Relaxed crystal structures

CdAl4As4S (R3m), relaxed in HSE06:
{"group": "R3m", "cell": {"a": 4.035, "c": 49.705}, "sites": [["Cd", "3a", 0, 0, 0], ["Al", "3a", 0, 0, 0.1993], ["Al", "3a", 0, 0, 0.401], ["Al", "3a", 0, 0, 0.5986], ["Al", "3a", 0, 0, 0.8001], ["As", "3a", 0, 0, 0.1496], ["As", "3a", 0, 0, 0.5489], ["As", "3a", 0, 0, 0.7503], ["As", "3a", 0, 0, 0.9479], ["S", "3a", 0, 0, 0.3553]]}

CdAl4As4S (Pmn21), relaxed in HSE06:
{"group": "Pmn2_1", "cell": {"a": 4.034, "b": 20.224, "c": 5.718}, "sites": [["Cd", "2a", 0, 0.0562, 0.99], ["Al", "2a", 0, 0.2534, -0.0459], ["Al", "2a", 0, 0.4512, -0.0455], ["Al", "2a", 0, 0.6495, -0.0455], ["Al", "2a", 0, 0.846, -0.0352], ["As", "2a", 0, 0.1554, 0.7043], ["As", "2a", 0, 0.3523, 0.7034], ["As", "2a", 0, 0.5502, 0.7035], ["As", "2a", 0, 0.749, 0.7029], ["S", "2a", 0, 0.9448, 0.7669]]}

ZnAlAsS (Pmn21), relaxed in HSE06:
{"group": "Pmn2_1", "cell": {"a": 3.946, "b": 7.822, "c": 5.552}, "sites": [["Zn", "2a", 0, 0.1281, 0.02], ["Al", "2a", 0, 0.629, -0.0069], ["As", "2a", 0, 0.3709, 0.7469], ["S", "2a", 0, 0.8787, 0.7695]]}

CdAl4As4Se (R3m), relaxed in HSE06:
{"group": "R3m", "cell": {"a": 4.056, "c": 50.396}, "sites": [["Cd", "3a", 0, 0, 0], ["Al", "3a", 0, 0, 0.1966], ["Al", "3a", 0, 0, 0.4002], ["Al", "3a", 0, 0, 0.5946], ["Al", "3a", 0, 0, 0.7984], ["As", "3a", 0, 0, 0.0513], ["As", "3a", 0, 0, 0.2457], ["As", "3a", 0, 0, 0.4493], ["As", "3a", 0, 0, 0.8475], ["Se", "3a", 0, 0, 0.6422]]}

ZnAlAsSe (Pmn21), relaxed in HSE06:
{"group": "Pmn2_1", "cell": {"a": 4.02, "b": 8.037, "c": 5.698}, "sites": [["Zn", "2a", 0, 0.1367, 0.02], ["Al", "2a", 0, 0.62, 0.0145], ["As", "2a", 0, 0.3761, 0.7583], ["Se", "2a", 0, 0.8753, 0.7803]]}

ZnAlAsSe (I212121), relaxed in HSE06:
{"group": "I2_12_12_1", "cell": {"a": 5.731, "b": 5.745, "c": 11.236}, "sites": [["Zn", "4c", 0, 0.25, 0.1363], ["Al", "4c", 0, 0.25, 0.6299], ["As", "4a", 0.2575, 0, 0.25], ["Se", "4b", 0.25, 0.5105, 0]]}
